Relaxed structures: P-6m2 NbN(10-10) on Fd-3m C(100)

4 cells of NbN(10-10) on 5 of C(100), with [0001] along [01-3]; the film is strained by −2.1% and −4.6% in the plane and +1.9% along its normal. The learned potential PET-MAD placed the film on the substrate, for up to three pairs of terminations. DFT then relaxed up to 6 Å on each side of the interface, with the rest of the substrate held and the rest of the film rigid, and the same atoms of each slab alone.

The strained slab of P-6m2 NbN(10-10) alone (20 N and 20 Nb atoms), relaxed in r2SCAN+rVV10:
40
Lattice="2.5165 5.0329 0 -5.0329 2.5165 0 0 0 25.6" pbc="T T F"
N -0.417 3.092 7.233
N -2.933 4.351 7.233
N 0.841 5.609 7.232
N -1.675 6.867 7.232
Nb 0.212 1.206 7.877
Nb -2.304 2.464 7.877
Nb 1.47 3.722 7.876
Nb -1.046 4.98 7.877
N 0.841 2.464 9.641
N -1.675 3.722 9.641
N 2.1 4.98 9.641
N -0.417 6.238 9.641
Nb -1.046 1.835 10.522
Nb -3.563 3.093 10.522
Nb 0.212 4.351 10.522
Nb -2.304 5.609 10.522
N -0.418 3.093 12.249
N -2.935 4.351 12.249
N 0.84 5.61 12.249
N -1.676 6.868 12.249
Nb 0.213 1.206 13.135
Nb -2.304 2.464 13.135
Nb 1.471 3.722 13.135
Nb -1.045 4.98 13.135
N 0.844 2.464 14.856
N -1.673 3.722 14.856
N 2.102 4.981 14.856
N -0.415 6.239 14.856
Nb -1.044 1.835 15.743
Nb -3.56 3.093 15.743
Nb 0.214 4.351 15.743
Nb -2.302 5.609 15.743
N -0.414 3.094 17.431
N -2.93 4.352 17.431
N 0.844 5.61 17.431
N -1.672 6.868 17.431
Nb 0.214 1.207 18.347
Nb -2.303 2.465 18.347
Nb 1.472 3.723 18.347
Nb -1.044 4.982 18.347
